Relaxed structures from a DFT study of SiCl2 adsorbed on fluorinated α-Al2O3(0001), with 15.3 bridging F per nm²

They can include metastable forms and reference structures, such as a clean host or a free molecule. Learned potentials proposed many of the starting structures, and made any amorphous part.

A slab (Al42Cl2F42O42Si), relaxed in r2SCAN+rVV10 with the first 28 atoms held:
129
Lattice="12.5758 0 0 -6.2879 10.891 0 0 0 27" pbc="T T F"
F 10.91 0.639 5
F 1.387 1.123 5.001
F 3.873 1.349 5.001
F 6.419 2.195 5.001
F 9.472 2.679 5
F -0.618 2.905 5
F 1.928 3.751 5
F 4.981 4.235 5
F 7.466 4.461 5
F -2.563 5.307 5
F 0.489 5.791 5
F 2.975 6.017 5
F 5.521 6.863 5
F -4.002 7.347 5
F -1.516 7.573 5
F 1.03 8.419 5.001
F 4.082 8.903 5
F 6.568 9.129 5
F -3.462 9.975 5
F -0.409 10.459 5
F 2.077 10.684 5
Al 5.391 1.038 5.824
Al 0.899 2.593 5.824
Al 8.984 4.149 5.824
Al 4.492 5.705 5.824
Al 0.001 7.261 5.824
Al -4.49 8.817 5.824
Al 3.594 10.373 5.824
Al 2.696 0.519 6.153
Al 10.78 2.075 6.152
Al 6.289 3.631 6.153
Al 1.797 5.186 6.152
Al -2.694 6.742 6.152
Al 5.391 8.298 6.152
Al 0.899 9.854 6.152
O 4.28 0.076 7.065
O 6.778 0.556 7.065
O 9.605 0.924 7.065
O -0.212 1.632 7.065
O 2.287 2.112 7.065
O 5.114 2.48 7.066
O 7.873 3.188 7.066
O 10.371 3.668 7.065
O 0.622 4.036 7.065
O 3.382 4.744 7.066
O 5.88 5.224 7.066
O 8.706 5.592 7.065
O -1.11 6.3 7.065
O 1.389 6.78 7.066
O 4.215 7.148 7.065
O 6.975 7.856 7.066
O -3.103 8.335 7.065
O -0.276 8.703 7.066
O 2.483 9.411 7.065
O 4.982 9.891 7.065
O -4.768 10.259 7.066
Al 0.001 0.001 7.88
Al 8.085 1.556 7.881
Al 3.594 3.112 7.881
Al -0.897 4.668 7.88
Al 7.187 6.224 7.881
Al 2.696 7.779 7.879
Al -1.796 9.336 7.881
Al 5.39 1.038 8.425
Al 0.9 2.594 8.425
Al 8.983 4.149 8.426
Al 4.492 5.704 8.425
Al 0 7.261 8.425
Al -4.49 8.817 8.426
Al 3.594 10.373 8.424
O 8.362 0.113 9.239
O 11.189 0.482 9.239
O 1.114 0.961 9.239
O 3.871 1.669 9.241
O 6.698 2.039 9.241
O 9.197 2.516 9.242
O -0.621 3.227 9.238
O 2.206 3.594 9.241
O 4.706 4.073 9.242
O 7.463 4.781 9.242
O -2.286 5.151 9.241
O 0.215 5.629 9.241
O 2.972 6.336 9.241
O 5.798 6.706 9.241
O 8.298 7.185 9.242
O -1.52 7.892 9.241
O 1.308 8.263 9.242
O 3.807 8.741 9.241
O 6.565 9.448 9.243
O -3.184 9.818 9.241
O -0.685 10.296 9.239
Al 2.697 0.519 10.163
Al 10.783 2.076 10.157
Al 6.29 3.631 10.164
Al 1.797 5.186 10.163
Al -2.694 6.742 10.163
Al 5.391 8.298 10.159
Al 0.896 9.856 10.157
Al 0.004 0.003 10.476
Al 8.085 1.556 10.477
Al 3.594 3.112 10.477
Al -0.899 4.668 10.477
Al 7.187 6.224 10.477
Al 2.695 7.778 10.474
Al -1.796 9.335 10.476
F 7.051 0.4 11.301
F 9.606 1.232 11.304
F -0.478 1.479 11.296
F 2.565 1.957 11.309
F 5.109 2.798 11.31
F 7.601 3.024 11.311
F -1.929 3.511 11.306
F 0.616 4.354 11.309
F 3.108 4.581 11.31
F 6.158 5.069 11.31
F 8.701 5.911 11.31
F -1.384 6.136 11.31
F 1.667 6.626 11.31
F 4.21 7.47 11.311
F 6.699 7.695 11.309
F -2.825 8.181 11.31
F -0.279 9.021 11.307
F 2.213 9.252 11.311
F 5.254 9.741 11.309
F -4.772 10.578 11.31
F -2.28 10.804 11.309
Si 3.598 10.128 14.238
Cl 11.515 0.531 14.341
Cl 8.294 0.577 14.372

A slab (Al42Cl2F42O42Si), relaxed in r2SCAN+rVV10 with the first 28 atoms held:
129
Lattice="12.5758 0 0 -6.2879 10.891 0 0 0 27" pbc="T T F"
F 10.91 0.639 5
F 1.387 1.123 5.001
F 3.873 1.349 5.001
F 6.419 2.195 5.001
F 9.472 2.679 5
F -0.618 2.905 5
F 1.928 3.751 5
F 4.981 4.235 5
F 7.466 4.461 5
F -2.563 5.307 5
F 0.489 5.791 5
F 2.975 6.017 5
F 5.521 6.863 5
F -4.002 7.347 5
F -1.516 7.573 5
F 1.03 8.419 5.001
F 4.082 8.903 5
F 6.568 9.129 5
F -3.462 9.975 5
F -0.409 10.459 5
F 2.077 10.684 5
Al 5.391 1.038 5.824
Al 0.899 2.593 5.824
Al 8.984 4.149 5.824
Al 4.492 5.705 5.824
Al 0.001 7.261 5.824
Al -4.49 8.817 5.824
Al 3.594 10.373 5.824
Al 2.696 0.519 6.153
Al 10.78 2.075 6.152
Al 6.289 3.631 6.153
Al 1.797 5.186 6.152
Al -2.694 6.742 6.152
Al 5.391 8.298 6.152
Al 0.899 9.854 6.152
O 4.28 0.076 7.066
O 6.778 0.556 7.065
O 9.605 0.924 7.065
O -0.212 1.632 7.065
O 2.287 2.112 7.066
O 5.113 2.48 7.066
O 7.873 3.188 7.066
O 10.371 3.668 7.066
O 0.622 4.036 7.066
O 3.381 4.744 7.066
O 5.88 5.224 7.065
O 8.707 5.591 7.066
O -1.11 6.3 7.066
O 1.388 6.78 7.066
O 4.215 7.147 7.065
O 6.975 7.856 7.066
O -3.103 8.336 7.066
O -0.276 8.703 7.066
O 2.483 9.412 7.066
O 4.982 9.891 7.065
O -4.768 10.259 7.066
Al 0.001 0 7.879
Al 8.085 1.556 7.88
Al 3.594 3.112 7.881
Al -0.897 4.668 7.881
Al 7.187 6.223 7.881
Al 2.696 7.779 7.881
Al -1.796 9.336 7.881
Al 5.39 1.038 8.425
Al 0.9 2.594 8.425
Al 8.983 4.149 8.426
Al 4.491 5.705 8.425
Al 0.001 7.261 8.426
Al -4.49 8.816 8.425
Al 3.594 10.373 8.424
O 8.361 0.114 9.239
O 11.189 0.482 9.24
O 1.113 0.961 9.241
O 3.87 1.669 9.241
O 6.697 2.04 9.24
O 9.197 2.517 9.243
O -0.62 3.224 9.24
O 2.206 3.595 9.242
O 4.705 4.073 9.241
O 7.464 4.78 9.241
O -2.285 5.149 9.242
O 0.214 5.629 9.242
O 2.971 6.337 9.241
O 5.8 6.705 9.239
O 8.299 7.184 9.241
O -1.52 7.892 9.241
O 1.308 8.262 9.242
O 3.808 8.741 9.24
O 6.564 9.448 9.242
O -3.184 9.817 9.242
O -0.685 10.296 9.239
Al 2.697 0.518 10.163
Al 10.782 2.075 10.157
Al 6.289 3.631 10.163
Al 1.797 5.187 10.164
Al -2.694 6.742 10.163
Al 5.39 8.295 10.157
Al 0.897 9.855 10.157
Al 0.003 0.001 10.473
Al 8.082 1.557 10.476
Al 3.594 3.112 10.477
Al -0.898 4.667 10.477
Al 7.187 6.224 10.476
Al 2.696 7.78 10.478
Al -1.795 9.335 10.477
F 7.047 0.402 11.299
F 9.602 1.233 11.306
F -0.487 1.467 11.309
F 2.565 1.957 11.31
F 5.109 2.798 11.309
F 7.601 3.025 11.31
F -1.927 3.509 11.309
F 0.617 4.354 11.31
F 3.108 4.581 11.31
F 6.158 5.07 11.309
F 8.702 5.91 11.31
F -1.384 6.135 11.311
F 1.666 6.626 11.311
F 4.214 7.462 11.303
F 6.701 7.695 11.307
F -2.824 8.18 11.31
F -0.278 9.02 11.307
F 2.217 9.259 11.304
F 5.255 9.738 11.31
F -4.773 10.577 11.31
F -2.281 10.803 11.31
Si 3.875 10.603 14.189
Cl 8.284 0.603 14.343
Cl 3.383 8.584 14.361

A slab (Al42Cl2F42O42Si), relaxed in r2SCAN+rVV10 with the first 28 atoms held:
129
Lattice="12.5758 0 0 -6.2879 10.891 0 0 0 27" pbc="T T F"
F 10.91 0.639 5
F 1.387 1.123 5.001
F 3.873 1.349 5.001
F 6.419 2.195 5.001
F 9.472 2.679 5
F -0.618 2.905 5
F 1.928 3.751 5
F 4.981 4.235 5
F 7.466 4.461 5
F -2.563 5.307 5
F 0.489 5.791 5
F 2.975 6.017 5
F 5.521 6.863 5
F -4.002 7.347 5
F -1.516 7.573 5
F 1.03 8.419 5.001
F 4.082 8.903 5
F 6.568 9.129 5
F -3.462 9.975 5
F -0.409 10.459 5
F 2.077 10.684 5
Al 5.391 1.038 5.824
Al 0.899 2.593 5.824
Al 8.984 4.149 5.824
Al 4.492 5.705 5.824
Al 0.001 7.261 5.824
Al -4.49 8.817 5.824
Al 3.594 10.373 5.824
Al 2.696 0.519 6.153
Al 10.78 2.075 6.153
Al 6.289 3.631 6.152
Al 1.797 5.186 6.152
Al -2.694 6.742 6.152
Al 5.39 8.298 6.152
Al 0.899 9.854 6.153
O 4.28 0.076 7.066
O 6.778 0.556 7.066
O 9.605 0.924 7.066
O -0.212 1.632 7.066
O 2.287 2.112 7.067
O 5.114 2.48 7.066
O 7.873 3.188 7.066
O 10.372 3.668 7.066
O 0.622 4.035 7.066
O 3.382 4.744 7.065
O 5.88 5.224 7.066
O 8.707 5.592 7.065
O -1.11 6.3 7.065
O 1.388 6.78 7.065
O 4.215 7.148 7.065
O 6.975 7.856 7.065
O -3.103 8.335 7.066
O -0.277 8.704 7.066
O 2.484 9.412 7.066
O 4.982 9.891 7.066
O -4.768 10.259 7.066
Al 0.001 0 7.882
Al 8.086 1.556 7.881
Al 3.595 3.112 7.881
Al -0.897 4.668 7.881
Al 7.187 6.224 7.88
Al 2.695 7.779 7.88
Al -1.796 9.335 7.882
Al 5.39 1.036 8.425
Al 0.899 2.593 8.426
Al 8.985 4.149 8.425
Al 4.492 5.705 8.424
Al 0 7.262 8.425
Al -4.49 8.817 8.426
Al 3.594 10.372 8.426
O 8.362 0.113 9.242
O 11.188 0.482 9.242
O 1.112 0.96 9.241
O 3.87 1.668 9.242
O 6.697 2.038 9.24
O 9.197 2.517 9.242
O -0.621 3.224 9.242
O 2.207 3.595 9.243
O 4.705 4.072 9.24
O 7.464 4.78 9.24
O -2.285 5.149 9.242
O 0.213 5.628 9.238
O 2.972 6.337 9.239
O 5.799 6.706 9.241
O 8.299 7.184 9.242
O -1.519 7.892 9.242
O 1.307 8.263 9.239
O 3.808 8.74 9.243
O 6.565 9.447 9.242
O -3.184 9.817 9.242
O -0.684 10.296 9.242
Al 2.695 0.518 10.164
Al 10.781 2.074 10.164
Al 6.29 3.629 10.157
Al 1.794 5.189 10.155
Al -2.693 6.742 10.163
Al 5.39 8.297 10.162
Al 0.898 9.854 10.164
Al 8.086 1.556 10.477
Al 3.593 3.109 10.477
Al -0.896 4.667 10.478
Al 7.189 6.224 10.474
Al 2.693 7.781 10.476
Al -1.796 9.335 10.477
Al -6.288 10.89 10.477
F 7.056 0.402 11.31
F 9.6 1.243 11.311
F -0.485 1.467 11.311
F 2.561 1.957 11.307
F 5.11 2.801 11.309
F 7.598 3.026 11.308
F -1.925 3.512 11.311
F 0.623 4.354 11.307
F 3.119 4.592 11.306
F 6.155 5.068 11.306
F 8.701 5.909 11.31
F -1.382 6.136 11.31
F 1.657 6.625 11.296
F 4.208 7.459 11.311
F 6.698 7.689 11.312
F -2.825 8.18 11.31
F -0.281 9.022 11.31
F 2.209 9.248 11.311
F 5.259 9.733 11.31
F -4.773 10.576 11.31
F -2.282 10.804 11.31
Si 4.311 5.248 14.183
Cl 3.524 3.32 14.342
Cl 2.593 6.409 14.382

A slab (Al42Cl2F42O42Si), relaxed in r2SCAN+rVV10 with the first 28 atoms held:
129
Lattice="12.5758 0 0 -6.2879 10.891 0 0 0 27" pbc="T T F"
F 10.91 0.639 5
F 1.387 1.123 5.001
F 3.873 1.349 5.001
F 6.419 2.195 5.001
F 9.472 2.679 5
F -0.618 2.905 5
F 1.928 3.751 5
F 4.981 4.235 5
F 7.466 4.461 5
F -2.563 5.307 5
F 0.489 5.791 5
F 2.975 6.017 5
F 5.521 6.863 5
F -4.002 7.347 5
F -1.516 7.573 5
F 1.03 8.419 5.001
F 4.082 8.903 5
F 6.568 9.129 5
F -3.462 9.975 5
F -0.409 10.459 5
F 2.077 10.684 5
Al 5.391 1.038 5.824
Al 0.899 2.593 5.824
Al 8.984 4.149 5.824
Al 4.492 5.705 5.824
Al 0.001 7.261 5.824
Al -4.49 8.817 5.824
Al 3.594 10.373 5.824
Al 2.696 0.519 6.153
Al 10.78 2.075 6.153
Al 6.289 3.631 6.153
Al 1.797 5.186 6.152
Al -2.694 6.742 6.152
Al 5.39 8.298 6.152
Al 0.899 9.854 6.153
O 4.28 0.076 7.066
O 6.778 0.556 7.066
O 9.605 0.924 7.066
O -0.212 1.632 7.066
O 2.287 2.112 7.067
O 5.114 2.48 7.066
O 7.873 3.188 7.066
O 10.371 3.668 7.066
O 0.622 4.035 7.066
O 3.381 4.744 7.065
O 5.88 5.224 7.066
O 8.706 5.591 7.065
O -1.11 6.3 7.065
O 1.388 6.78 7.065
O 4.215 7.148 7.065
O 6.975 7.856 7.066
O -3.103 8.336 7.066
O -0.277 8.704 7.066
O 2.484 9.412 7.066
O 4.981 9.891 7.066
O -4.768 10.259 7.066
Al 0.001 0 7.882
Al 8.086 1.556 7.882
Al 3.594 3.112 7.88
Al -0.898 4.668 7.881
Al 7.187 6.224 7.88
Al 2.695 7.779 7.881
Al -1.796 9.335 7.882
Al 5.39 1.037 8.426
Al 0.898 2.593 8.426
Al 8.984 4.149 8.426
Al 4.492 5.705 8.424
Al 0 7.263 8.424
Al -4.491 8.817 8.426
Al 3.593 10.372 8.426
O 8.361 0.113 9.242
O 11.188 0.482 9.242
O 1.112 0.961 9.242
O 3.87 1.669 9.242
O 6.696 2.038 9.242
O 9.197 2.517 9.242
O -0.621 3.224 9.242
O 2.206 3.596 9.243
O 4.705 4.073 9.241
O 7.463 4.78 9.241
O -2.286 5.149 9.242
O 0.212 5.628 9.237
O 2.972 6.337 9.238
O 5.799 6.706 9.241
O 8.299 7.184 9.242
O -1.52 7.892 9.242
O 1.307 8.263 9.24
O 3.807 8.74 9.244
O 6.565 9.447 9.242
O -3.184 9.818 9.242
O -0.685 10.296 9.242
Al 2.694 0.518 10.164
Al 10.78 2.074 10.164
Al 6.289 3.63 10.16
Al 1.792 5.189 10.152
Al -2.693 6.742 10.164
Al 5.39 8.297 10.163
Al 0.898 9.854 10.164
Al 8.085 1.556 10.477
Al 3.592 3.109 10.476
Al -0.897 4.667 10.478
Al 7.188 6.224 10.475
Al 2.693 7.781 10.477
Al -1.796 9.335 10.478
Al -6.288 10.89 10.478
F 7.055 0.402 11.311
F 9.599 1.243 11.311
F -0.486 1.467 11.311
F 2.56 1.958 11.307
F 5.106 2.804 11.314
F 7.597 3.025 11.31
F -1.926 3.512 11.312
F 0.623 4.354 11.306
F 3.118 4.594 11.306
F 6.156 5.069 11.307
F 8.701 5.909 11.31
F -1.382 6.136 11.31
F 1.656 6.625 11.295
F 4.208 7.458 11.311
F 6.699 7.69 11.312
F -2.825 8.18 11.31
F -0.282 9.022 11.31
F 2.209 9.248 11.311
F 5.258 9.733 11.311
F -4.774 10.576 11.311
F -2.283 10.805 11.311
Si 4.114 5.24 14.164
Cl 3.086 3.438 14.387
Cl 2.569 6.622 14.389
